Relaxed structures from a DFT study of interstitial H in amorphous In-Ga-Zn oxide (In:Ga:Zn = 4:1:1)

They can include metastable forms and reference structures, such as a clean host or a free molecule. Learned potentials proposed many of the starting structures, and made any amorphous part.

A periodic cell (Ga12HIn48O102Zn12, charge +1), relaxed in HSE06:
175
Lattice="13.2307 0 0 0 13.2307 0 0 0 13.2307" pbc="T T T"
O 5.426 4.267 0.009
O 5.95 7.112 0.068
Ga 2.552 9.949 0.089
O 0.733 9.746 0.193
In 8.02 0.299 0.312
O 10.985 4.676 0.328
In 7.247 8.732 0.4
O 6.321 12.366 0.364
Ga 10.935 2.887 0.479
O 3.544 1.984 0.641
In 9.404 6.01 0.624
Ga 12.655 8.385 0.716
In 12.883 11.392 0.917
In 4.529 5.923 1.105
O 11.468 9.796 1.078
O 8.672 10.084 1.107
In 7.114 3.731 1.181
O 1.031 12.986 1.202
O 11.194 7.147 1.39
O 11.37 12.818 1.411
In 2.055 3.254 1.454
Zn 5.076 11.508 1.622
O 3.689 12.849 1.562
O 3.293 10.274 1.718
O 8.37 7.453 1.932
O 0.295 5.183 1.99
H 1.482 8.058 2.039
In 12.747 1.085 2.086
O 6.103 9.853 2.085
Ga 4.668 1.061 2.168
O 6.282 2.085 2.246
O 8.709 4.585 2.241
O 11.041 2.426 2.262
O 3.259 4.664 2.281
O 0.547 7.953 2.286
In 10.039 8.783 2.269
O 3.398 7.258 2.389
O 8.368 13.012 2.455
O 5.991 5.189 2.577
Zn 2.215 11.792 2.577
In 7.679 10.993 2.842
O 0.904 2.385 2.957
Zn 1.916 5.939 3.012
In 4.439 8.93 2.965
O 0.366 10.88 3.07
In 12.072 6.221 3.157
In 10.342 12.449 3.161
O 5.642 12.895 3.314
O 3.787 2.137 3.378
In 7.515 6.381 3.479
O 9.67 10.453 3.618
In 10.042 3.573 3.677
In 4.829 3.887 3.75
O 11.467 8.195 3.847
O 12.099 0.159 3.985
In 7.199 1.078 3.952
In 0.08 9.116 4.07
O 10.545 5.451 4.304
O 5.904 7.858 4.316
O 1.931 12.674 4.274
O 3.88 10.258 4.436
In 2.394 1.346 4.581
Zn 0.154 3.568 4.578
O 0.495 5.627 4.57
O 8.621 2.465 4.676
O 8.628 7.849 4.87
O 6.953 10.838 4.89
In 0.135 11.987 4.956
O 9.586 12.98 5.049
O 6.025 2.721 5.103
O 3.939 5.136 5.121
In 5.072 11.924 5.106
O 7.597 5.287 5.22
Zn 4.621 6.834 5.198
O 1.513 8.124 5.202
O 11.617 2.945 5.312
In 10.355 9.234 5.402
O 12.247 10.24 5.621
O 1.392 2.635 5.704
In 11.159 0.904 5.774
In 7.121 8.945 5.788
O 6.687 0.123 5.939
Ga 7.628 3.558 5.857
O 3.845 0.299 5.973
In 9.362 6.162 6.079
Ga 1.004 6.565 6.121
In 2.925 9.466 6.102
In 8.293 12.069 6.33
O 1.509 10.925 6.632
O 10.673 7.609 6.698
O 3.802 7.699 6.729
O 8.88 10.071 6.689
In 5.321 1.615 6.781
O 12.559 12.855 6.768
O 9.407 4.255 6.997
Zn 3.659 4.78 6.957
O 4.412 10.916 6.965
O 1.667 5.122 7.172
In 11.249 3.416 7.439
In 2.763 12.389 7.394
O 10.257 1.534 7.546
O 3.857 2.949 7.547
Zn 12.878 10.826 7.525
O 6.992 3.388 7.604
In 1.689 2.821 7.712
O 0.308 7.216 7.73
O 6.413 8.651 7.783
O 8.21 6.283 8.1
O 12.89 2.408 8.217
O 1.966 0.826 8.382
In 11.682 7.761 8.411
O 8.918 12.264 8.359
O 12.084 5.121 8.522
In 4.744 7.362 8.546
Ga 8.225 4.48 8.608
Zn 9.534 10.373 8.57
In 12.98 0.436 8.726
O 4.395 5.364 8.688
O 11.508 9.874 8.662
O 5.375 1.091 8.811
Ga 0.707 5.538 8.754
In 5.069 10.574 8.876
Ga 9.729 0.598 9.027
Zn 5.455 3.416 9.01
Ga 7.605 7.75 8.972
O 0.323 11.777 9.245
O 3.436 11.956 9.359
Zn 6.899 0.167 9.544
O 1.509 3.82 9.612
O 8.867 8.863 9.622
O 4.12 8.943 9.723
In 3.491 0.96 9.912
O 9.661 4.064 9.859
O 11.266 0.402 10.036
O 8.354 1.286 10.029
O 1.691 6.364 10.079
O 6.318 11.647 10.053
O 6.984 4.154 10.159
Ga 11.171 5.072 10.163
O 10.948 6.944 10.219
O 6.337 7.199 10.215
Zn 2.019 11.08 10.32
In 3.165 4.86 10.423
O 0.866 9.551 10.42
O 4.182 2.992 10.572
In 12.325 10.627 10.58
Ga 9.825 8.193 11.081
O 1.744 1.105 11.282
In 8.435 2.973 11.332
O 12.404 4.362 11.284
In 0.574 2.804 11.369
In 1.376 7.876 11.366
O 4.27 6.043 11.648
In 4.819 8.129 11.607
O 10.77 9.658 11.554
O 4.46 0.41 11.72
In 6.412 5.562 11.687
In 5.338 11.709 11.903
In 11.12 0.322 12.179
O 3.002 11.361 12.177
O 12.412 11.947 12.157
O 5.865 9.739 12.334
In 4.99 2.375 12.399
O 8.812 7.578 12.454
O 9.384 12.428 12.497
O 13.138 7.202 12.624
O 2.983 8.351 12.558
O 9.695 1.941 12.746
O 8.116 4.718 12.692
O 7.045 2.041 12.77
O 1.458 4.013 12.843
In 2.584 0.157 13.002
O 12.43 1.914 13.04
Zn 10.007 10.694 13.004
In 12.965 5.239 13.194

A periodic cell (Ga12HIn48O102Zn12, charge +1), relaxed in r2SCAN:
175
Lattice="13.2307 0 0 0 13.2307 0 0 0 13.2307" pbc="T T T"
Ga 2.583 9.935 0.092
O 0.773 9.655 0.187
In 8.07 0.266 0.288
In 7.245 8.762 0.434
O 6.337 12.384 0.352
Ga 10.964 2.822 0.526
O 3.564 2.093 0.633
O 11.125 4.605 0.565
In 9.517 5.957 0.697
Ga 12.729 8.31 0.84
In 12.927 11.329 0.926
In 4.673 5.847 1.022
O 11.51 9.746 1.104
O 8.713 10.074 1.101
In 7.203 3.677 1.157
O 1.059 12.951 1.201
O 11.157 7.12 1.41
O 11.401 12.786 1.362
In 2.016 3.392 1.475
O 3.703 12.905 1.534
Zn 5.104 11.561 1.62
O 3.361 10.329 1.682
O 0.495 5.092 1.888
O 8.35 7.439 1.873
In 12.8 1.048 2.097
Ga 4.65 1.131 2.132
O 3.609 7.352 2.075
O 6.143 9.875 2.074
O 6.284 2.097 2.222
O 10.996 2.285 2.299
O 8.734 4.57 2.265
O 3.315 4.758 2.261
In 10.036 8.778 2.311
Zn 1.949 6.389 2.398
O 0.439 7.725 2.394
O 8.384 13.04 2.431
O 6.059 5.148 2.535
Zn 2.259 11.786 2.564
In 7.685 11.034 2.858
O 0.915 2.384 2.979
In 4.471 8.96 2.955
O 0.416 10.841 3.043
In 10.353 12.481 3.133
In 12.137 6.232 3.168
O 5.648 12.892 3.293
O 3.783 2.174 3.377
In 7.563 6.352 3.464
O 9.659 10.492 3.626
In 10.084 3.549 3.699
In 4.804 3.939 3.749
O 11.397 8.216 3.885
O 12.13 0.12 3.977
In 7.186 1.099 3.957
In 0.091 9.049 4.012
O 10.472 5.492 4.234
O 5.889 7.866 4.3
O 1.973 12.658 4.255
O 3.844 10.27 4.414
In 2.382 1.358 4.563
Zn 0.141 3.577 4.618
O 8.601 2.489 4.687
O 0.207 5.542 4.724
O 8.619 7.864 4.831
O 6.926 10.854 4.898
In 0.173 11.942 4.944
O 9.567 12.995 5.032
O 6.005 2.736 5.098
In 5.04 11.956 5.099
O 4.009 5.115 5.239
Zn 4.674 6.808 5.214
O 1.52 8.058 5.186
O 11.582 2.929 5.321
O 7.531 5.333 5.258
In 10.358 9.268 5.418
O 12.28 10.212 5.623
O 1.326 2.577 5.732
In 11.166 0.884 5.767
In 7.103 8.946 5.775
O 6.671 0.15 5.947
Ga 7.59 3.585 5.852
O 3.837 0.343 5.982
In 9.37 6.172 6.043
Ga 0.944 6.523 6.102
In 2.899 9.438 6.082
In 8.268 12.079 6.323
O 1.501 10.919 6.617
O 10.645 7.626 6.718
O 3.794 7.67 6.723
O 8.847 10.066 6.697
In 5.325 1.664 6.824
O 12.563 12.839 6.755
O 4.39 10.911 6.94
O 9.365 4.251 6.965
Zn 3.653 4.819 7.068
O 1.667 5.113 7.186
In 2.752 12.399 7.385
In 11.206 3.408 7.46
Zn 12.873 10.816 7.51
O 10.244 1.498 7.553
O 3.858 2.981 7.636
O 6.923 3.426 7.622
In 1.67 2.841 7.72
O 0.358 7.244 7.754
O 6.369 8.653 7.787
O 8.206 6.292 8.12
O 12.852 2.426 8.268
O 1.952 0.841 8.374
In 11.704 7.757 8.405
O 8.871 12.245 8.376
O 12.088 5.153 8.499
In 4.673 7.353 8.55
Ga 8.223 4.476 8.588
O 11.457 9.887 8.638
Zn 9.485 10.36 8.574
In 12.977 0.438 8.705
O 5.371 1.008 8.813
Ga 0.722 5.562 8.767
O 4.264 5.381 8.911
In 5.067 10.593 8.851
Ga 9.742 0.551 9.034
Ga 7.564 7.761 8.95
Zn 5.414 3.609 9.073
O 0.322 11.783 9.209
O 3.427 11.958 9.364
Zn 6.917 0.115 9.508
O 1.43 3.811 9.625
O 8.809 8.871 9.644
O 4.112 8.959 9.727
O 9.706 3.992 9.764
In 3.502 0.975 9.891
O 8.356 1.245 10.018
O 11.272 0.313 10.052
Ga 11.164 5.061 10.126
O 6.34 11.609 10.064
O 7.062 4.225 10.183
O 1.627 6.352 10.182
O 10.951 6.928 10.216
O 6.278 7.168 10.224
O 0.8 9.593 10.305
Zn 1.982 11.123 10.328
In 12.248 10.667 10.525
O 4.185 3.03 10.593
In 2.974 4.76 10.693
Ga 9.797 8.152 11.062
O 1.726 1.062 11.241
In 0.483 2.717 11.324
In 8.504 2.907 11.294
O 12.281 4.272 11.313
In 1.215 7.975 11.342
In 4.89 8.215 11.576
O 10.763 9.593 11.567
O 4.457 0.452 11.728
In 6.943 5.741 11.723
In 5.315 11.75 11.895
In 11.165 0.26 12.223
O 3.751 6.006 12.196
O 2.984 11.367 12.164
O 12.481 11.898 12.153
O 8.698 7.367 12.306
In 5.054 2.414 12.393
H 3.115 6.72 12.408
O 2.978 8.398 12.396
O 5.887 9.798 12.372
O 9.414 12.357 12.463
O 9.755 1.879 12.744
O 1.541 3.994 12.665
O 8.409 4.592 12.704
O 13.109 7.17 12.658
O 7.105 2.022 12.755
In 2.586 0.203 12.996
O 5.673 4.359 13.04
Zn 10.065 10.651 13.028
O 12.487 1.885 13.071
In 13.011 5.179 13.128
O 6.009 7.129 13.124

A periodic cell (Ga12HIn48O102Zn12, charge +1), relaxed in HSE06:
175
Lattice="13.2307 0 0 0 13.2307 0 0 0 13.2307" pbc="T T T"
Ga 2.61 9.933 0.091
O 0.805 9.667 0.218
In 8.054 0.275 0.307
In 7.254 8.745 0.433
O 6.325 12.403 0.364
Ga 10.956 2.81 0.513
O 11.101 4.592 0.503
O 3.578 2.104 0.641
In 9.511 5.941 0.704
Ga 12.762 8.309 0.851
In 12.921 11.325 0.92
In 4.662 5.85 1.015
O 11.531 9.724 1.095
O 8.728 10.039 1.094
In 7.188 3.68 1.159
O 1.046 12.946 1.179
O 11.166 7.095 1.41
O 11.405 12.766 1.397
In 2.013 3.391 1.507
O 3.69 12.929 1.547
O 3.383 10.341 1.682
Zn 5.111 11.595 1.661
O 0.459 5.109 1.931
O 8.354 7.423 1.875
In 12.787 1.033 2.1
Ga 4.64 1.157 2.134
O 3.629 7.355 2.091
O 6.16 9.882 2.071
O 6.293 2.086 2.218
O 11.013 2.304 2.289
O 8.727 4.552 2.256
O 3.305 4.77 2.257
In 10.057 8.758 2.287
Zn 1.95 6.395 2.404
O 0.447 7.735 2.413
O 8.373 13.009 2.447
O 6.048 5.147 2.535
Zn 2.242 11.799 2.556
In 4.491 8.972 2.943
In 7.716 10.997 2.856
O 0.914 2.358 2.966
O 0.414 10.838 3.054
In 10.35 12.466 3.147
In 12.146 6.231 3.179
O 5.618 12.912 3.314
O 3.782 2.199 3.384
In 7.547 6.354 3.463
O 9.672 10.471 3.61
In 10.071 3.533 3.689
In 4.798 3.957 3.757
O 11.399 8.212 3.876
O 12.12 0.114 3.984
In 7.164 1.095 3.954
In 0.081 9.054 4.015
O 10.497 5.456 4.229
O 5.904 7.866 4.286
O 1.945 12.676 4.254
O 3.877 10.257 4.428
In 2.374 1.363 4.543
O 8.59 2.474 4.671
Zn 0.138 3.587 4.651
O 0.191 5.557 4.757
O 8.626 7.842 4.828
O 6.937 10.846 4.89
In 0.161 11.941 4.938
O 9.585 12.973 5.044
O 6 2.734 5.103
In 5.056 11.951 5.11
O 4.053 5.142 5.24
O 7.569 5.309 5.235
Zn 4.661 6.857 5.226
O 1.486 8.088 5.223
O 11.585 2.904 5.32
In 10.36 9.25 5.406
O 12.269 10.217 5.614
O 1.391 2.622 5.722
In 11.168 0.87 5.771
Ga 7.594 3.571 5.849
In 7.127 8.937 5.753
O 6.67 0.138 5.943
O 3.83 0.337 5.971
In 9.389 6.144 6.023
Ga 0.919 6.542 6.126
In 2.887 9.465 6.074
In 8.272 12.074 6.315
O 1.503 10.939 6.622
O 10.637 7.611 6.704
O 3.776 7.712 6.722
O 8.859 10.066 6.671
In 5.302 1.658 6.806
O 12.57 12.838 6.754
O 9.389 4.237 6.965
Zn 3.636 4.82 7.049
O 4.384 10.932 6.954
O 1.662 5.132 7.2
In 11.221 3.393 7.444
In 2.738 12.425 7.373
Zn 12.861 10.823 7.509
O 10.265 1.489 7.554
O 3.862 2.992 7.631
O 6.949 3.418 7.62
In 1.674 2.839 7.723
O 6.404 8.565 7.727
O 0.309 7.23 7.775
O 8.249 6.261 8.127
O 12.87 2.411 8.226
O 1.949 0.849 8.384
In 11.662 7.744 8.402
O 8.878 12.241 8.357
O 12.085 5.115 8.507
In 4.705 7.384 8.514
Ga 8.249 4.458 8.591
O 11.46 9.867 8.64
Zn 9.482 10.346 8.558
In 12.958 0.439 8.702
O 5.339 1.009 8.791
Ga 0.703 5.554 8.774
O 4.295 5.416 8.873
Ga 7.579 7.724 8.928
In 5.002 10.663 8.876
Ga 9.727 0.553 9.026
Zn 5.437 3.602 9.053
O 0.279 11.788 9.234
O 3.378 11.982 9.357
Zn 6.888 0.148 9.518
O 1.45 3.81 9.636
O 8.81 8.845 9.623
O 4.163 8.97 9.708
O 9.703 3.984 9.795
In 3.492 0.991 9.901
O 11.256 0.345 10.046
O 8.347 1.253 10.012
Ga 11.17 5.042 10.135
O 6.295 11.642 10.073
O 7.067 4.224 10.187
O 1.639 6.361 10.159
O 10.942 6.913 10.209
O 6.29 7.166 10.22
O 0.806 9.604 10.367
Zn 1.948 11.16 10.354
In 12.238 10.631 10.533
O 4.196 3.047 10.587
In 3.03 4.803 10.595
Ga 9.783 8.134 11.055
O 1.74 1.08 11.266
In 8.488 2.906 11.306
O 12.329 4.3 11.306
In 1.246 7.961 11.342
In 0.51 2.737 11.365
O 10.732 9.584 11.548
In 4.933 8.249 11.555
O 4.458 0.467 11.723
In 6.935 5.737 11.723
In 5.321 11.764 11.922
In 11.139 0.263 12.2
O 3.724 5.964 12.195
O 3.008 11.377 12.175
O 12.398 11.862 12.163
O 8.695 7.357 12.308
In 5.043 2.432 12.393
H 3.145 6.726 12.369
O 3.017 8.404 12.371
O 5.922 9.811 12.368
O 9.399 12.375 12.496
O 8.383 4.596 12.712
O 13.171 7.166 12.684
O 9.726 1.878 12.752
O 7.086 2.021 12.756
O 1.478 3.962 12.763
In 2.6 0.215 13.008
O 12.449 1.854 13.04
Zn 10.066 10.656 13.014
O 5.67 4.364 13.051
O 5.994 7.135 13.106
In 12.997 5.185 13.163

A periodic cell (Ga12HIn48O102Zn12, charge +1), relaxed in r2SCAN:
175
Lattice="13.2307 0 0 0 13.2307 0 0 0 13.2307" pbc="T T T"
Ga 2.594 9.914 0.113
In 8.093 0.205 0.242
O 0.783 9.676 0.212
O 6.347 12.36 0.319
In 7.278 8.749 0.411
Ga 10.966 2.835 0.514
O 11.062 4.625 0.51
In 9.484 6.021 0.55
O 3.495 2.046 0.643
In 4.498 5.925 0.794
Ga 12.75 8.319 0.812
In 12.935 11.345 0.938
In 7.281 3.549 1.024
O 11.519 9.758 1.068
O 8.713 10.105 1.091
O 1.054 12.967 1.228
O 11.186 7.113 1.369
O 11.393 12.801 1.367
In 1.999 3.389 1.501
O 3.699 12.887 1.543
Zn 5.113 11.573 1.602
O 3.356 10.335 1.698
O 0.484 5.115 1.932
O 8.432 7.436 1.891
In 12.796 1.054 2.111
O 6.138 9.896 2.07
Ga 4.577 1.149 2.167
O 8.675 4.495 2.195
O 3.378 4.751 2.151
O 3.658 7.308 2.201
O 6.152 2.286 2.31
O 10.999 2.314 2.291
In 10.066 8.802 2.265
Zn 1.942 6.431 2.401
O 0.433 7.745 2.391
O 8.355 13.06 2.416
Zn 2.27 11.769 2.611
O 5.998 5.538 2.749
In 7.701 11.019 2.845
O 0.866 2.423 3.003
In 4.455 9.017 2.984
H 5.503 6.31 3.081
O 0.399 10.848 3.055
In 10.335 12.502 3.135
In 12.085 6.253 3.153
O 5.608 12.988 3.296
O 3.68 2.211 3.377
In 8.023 6.181 3.477
O 9.668 10.498 3.618
In 10.096 3.524 3.718
In 4.825 3.92 3.682
In 7.157 1.124 3.949
O 11.377 8.215 3.871
O 12.104 0.139 3.991
In 0.079 9.051 4.015
O 10.254 5.556 4.123
O 1.909 12.705 4.249
O 5.704 8.021 4.443
O 3.741 10.375 4.389
In 2.345 1.378 4.623
Zn 0.112 3.586 4.61
O 8.578 2.5 4.673
O 0.058 5.547 4.766
O 8.588 7.858 4.896
O 6.919 10.886 4.874
In 0.144 11.944 4.951
O 9.546 13.021 5.028
O 5.98 2.746 5.096
In 5.027 11.967 5.087
O 3.976 5.105 5.158
O 1.522 8.034 5.157
O 11.542 2.951 5.325
O 7.524 5.328 5.291
Zn 4.586 6.818 5.28
In 10.333 9.254 5.412
O 12.261 10.203 5.619
In 11.158 0.884 5.789
O 1.222 2.551 5.771
In 7.054 8.969 5.784
O 6.655 0.154 5.948
Ga 7.574 3.577 5.854
O 3.812 0.326 5.985
Ga 0.914 6.522 6.091
In 2.9 9.433 6.069
In 9.3 6.207 6.195
In 8.259 12.084 6.317
O 1.492 10.907 6.605
O 10.669 7.624 6.725
O 8.833 10.071 6.691
In 5.306 1.64 6.801
O 3.722 7.672 6.799
O 12.549 12.833 6.778
O 4.403 10.895 6.932
O 9.388 4.257 6.999
Zn 3.659 4.786 6.997
O 1.661 5.107 7.151
In 2.749 12.365 7.399
In 11.223 3.407 7.496
Zn 12.879 10.803 7.509
O 10.237 1.512 7.564
O 3.824 2.947 7.576
O 6.95 3.384 7.608
In 1.655 2.837 7.741
O 0.361 7.252 7.742
O 6.357 8.689 7.825
O 8.18 6.286 8.144
O 12.853 2.413 8.334
O 1.959 0.824 8.376
In 11.726 7.773 8.42
O 8.894 12.245 8.359
O 12.113 5.152 8.514
Ga 8.208 4.456 8.598
In 4.658 7.336 8.598
O 11.494 9.891 8.649
Zn 9.523 10.372 8.56
In 13.004 0.41 8.737
Ga 0.751 5.58 8.75
O 5.386 1.099 8.838
O 4.346 5.325 8.784
In 5.108 10.532 8.835
Ga 9.755 0.539 9.038
Zn 5.412 3.451 9.039
Ga 7.565 7.779 8.978
O 0.382 11.745 9.207
O 3.468 11.943 9.361
Zn 6.905 0.133 9.518
O 1.479 3.844 9.628
O 8.849 8.876 9.616
O 9.705 4.013 9.78
O 4.091 8.958 9.768
In 3.49 0.946 9.905
O 11.286 0.301 10.049
O 8.37 1.231 10.03
O 6.339 11.62 10.042
Ga 11.18 5.075 10.137
O 1.735 6.389 10.096
O 7.01 4.127 10.154
O 10.956 6.937 10.218
O 6.303 7.173 10.209
Zn 2.064 11.031 10.311
O 0.875 9.53 10.383
O 4.175 2.986 10.602
In 3.096 4.82 10.585
In 12.347 10.648 10.554
Ga 9.839 8.201 11.051
O 1.717 1.071 11.25
In 0.547 2.777 11.335
In 8.512 2.917 11.272
O 12.314 4.301 11.318
In 1.379 7.898 11.404
O 10.805 9.649 11.528
In 4.857 8.136 11.611
O 4.441 0.408 11.737
In 6.555 5.574 11.667
O 4.268 5.998 11.793
In 5.306 11.694 11.876
In 11.207 0.274 12.215
O 3.009 11.329 12.169
O 12.545 11.933 12.159
O 5.893 9.746 12.342
In 4.992 2.358 12.42
O 8.81 7.552 12.394
O 9.462 12.356 12.423
O 8.286 4.663 12.606
O 13.142 7.175 12.636
O 3.027 8.306 12.59
O 9.738 1.896 12.747
O 7.087 1.972 12.748
O 1.548 4.053 12.718
In 2.559 0.164 13
Zn 10.08 10.644 13.006
O 12.491 1.91 13.075
O 5.6 4.244 13.226
In 12.992 5.203 13.162
O 6.085 7.089 13.207

A periodic cell (Ga12HIn48O102Zn12, charge +1), relaxed in HSE06:
175
Lattice="13.2307 0 0 0 13.2307 0 0 0 13.2307" pbc="T T T"
O 5.593 4.249 0.001
Ga 2.605 9.928 0.115
In 8.072 0.208 0.261
O 0.8 9.698 0.253
O 6.335 12.363 0.32
O 11.042 4.62 0.437
In 7.281 8.739 0.399
Ga 10.958 2.832 0.497
In 9.484 6.015 0.54
O 3.508 2.061 0.652
In 4.51 5.93 0.799
Ga 12.777 8.322 0.829
In 12.92 11.348 0.935
In 7.268 3.554 1.023
O 11.529 9.741 1.06
O 8.718 10.072 1.084
O 1.038 12.967 1.211
O 11.202 7.093 1.371
O 11.392 12.788 1.405
In 2.004 3.395 1.534
Zn 5.111 11.603 1.63
O 3.685 12.914 1.558
O 3.37 10.354 1.7
O 8.45 7.415 1.891
O 0.457 5.131 1.963
In 12.782 1.045 2.115
O 6.145 9.905 2.067
Ga 4.57 1.173 2.174
O 8.676 4.471 2.184
O 3.376 4.769 2.152
O 3.658 7.332 2.162
In 10.08 8.783 2.242
O 6.158 2.28 2.312
O 11.024 2.344 2.278
Zn 1.943 6.441 2.393
O 0.436 7.755 2.414
O 8.344 13.032 2.429
Zn 2.247 11.783 2.602
O 6.008 5.533 2.768
In 7.719 10.987 2.841
O 0.867 2.404 2.991
In 4.466 9.022 2.969
H 5.556 6.322 3.109
O 0.389 10.846 3.069
In 10.329 12.482 3.15
In 12.092 6.255 3.164
O 5.586 13.002 3.312
O 3.682 2.236 3.388
In 8.064 6.151 3.469
O 9.67 10.478 3.601
In 10.094 3.503 3.717
In 4.823 3.937 3.698
In 7.137 1.12 3.947
O 11.374 8.215 3.863
O 12.091 0.134 3.999
In 0.067 9.056 4.023
O 10.267 5.527 4.107
O 1.885 12.715 4.251
O 5.706 8.02 4.419
O 3.768 10.359 4.4
In 2.341 1.376 4.603
Zn 0.119 3.591 4.629
O 8.572 2.483 4.66
O 0.04 5.558 4.793
O 8.588 7.834 4.901
O 6.924 10.875 4.869
In 0.131 11.943 4.947
O 9.561 12.996 5.04
O 5.979 2.74 5.102
In 5.036 11.957 5.092
O 4.007 5.125 5.162
O 1.486 8.059 5.197
O 11.548 2.926 5.319
O 7.565 5.299 5.275
Zn 4.568 6.855 5.286
In 10.33 9.236 5.402
O 12.249 10.207 5.612
In 11.155 0.869 5.794
O 1.301 2.602 5.758
In 7.061 8.956 5.758
O 6.653 0.142 5.943
Ga 7.579 3.559 5.852
O 3.807 0.316 5.976
Ga 0.889 6.533 6.116
In 2.887 9.457 6.064
In 9.301 6.191 6.201
In 8.258 12.075 6.307
O 1.495 10.925 6.614
O 10.659 7.614 6.72
O 8.84 10.071 6.666
In 5.287 1.626 6.784
O 3.718 7.716 6.795
O 12.553 12.832 6.775
O 4.398 10.912 6.943
O 9.42 4.255 7.012
Zn 3.642 4.782 6.985
O 1.657 5.123 7.166
In 2.746 12.38 7.396
In 11.243 3.396 7.474
Zn 12.869 10.812 7.508
O 10.256 1.51 7.562
O 3.837 2.952 7.577
O 6.982 3.373 7.607
In 1.668 2.827 7.744
O 0.321 7.231 7.769
O 6.379 8.642 7.785
O 8.193 6.264 8.142
O 12.873 2.394 8.277
O 8.894 12.246 8.34
O 1.963 0.824 8.39
In 11.697 7.773 8.416
O 12.114 5.11 8.523
Zn 9.517 10.362 8.544
Ga 8.228 4.443 8.604
In 4.69 7.359 8.562
O 11.496 9.881 8.649
In 12.988 0.412 8.729
O 4.368 5.357 8.749
O 5.369 1.102 8.82
Ga 0.736 5.561 8.763
In 5.065 10.563 8.847
Ga 9.74 0.545 9.027
Zn 5.435 3.42 9.024
Ga 7.571 7.757 8.963
O 0.346 11.756 9.231
O 3.439 11.952 9.356
Zn 6.886 0.148 9.522
O 1.503 3.833 9.633
O 8.852 8.852 9.597
O 9.695 4.02 9.817
O 4.13 8.951 9.75
In 3.488 0.952 9.918
O 11.272 0.332 10.039
O 8.362 1.237 10.026
O 6.299 11.637 10.043
Ga 11.188 5.059 10.144
O 1.726 6.375 10.101
O 7.01 4.121 10.156
O 10.957 6.928 10.207
O 6.313 7.165 10.204
Zn 2.035 11.068 10.337
O 0.874 9.545 10.431
In 3.148 4.848 10.502
O 4.185 2.997 10.601
In 12.336 10.627 10.56
Ga 9.834 8.189 11.041
O 1.737 1.092 11.278
In 8.497 2.917 11.282
O 12.363 4.328 11.309
In 0.575 2.796 11.37
In 1.393 7.888 11.394
O 10.776 9.651 11.504
In 4.872 8.135 11.598
O 4.449 0.419 11.735
In 6.542 5.566 11.66
O 4.265 5.998 11.786
In 5.307 11.694 11.89
In 11.181 0.281 12.191
O 3.017 11.354 12.183
O 12.468 11.906 12.167
O 5.904 9.742 12.33
In 4.982 2.37 12.42
O 8.825 7.548 12.397
O 3.038 8.348 12.544
O 9.448 12.376 12.457
O 8.258 4.668 12.61
O 13.2 7.175 12.67
O 9.712 1.901 12.752
O 7.071 1.975 12.763
O 1.495 4.025 12.802
In 2.572 0.18 13.016
O 12.453 1.886 13.041
Zn 10.078 10.649 12.995
In 12.981 5.212 13.189
O 6.084 7.09 13.196
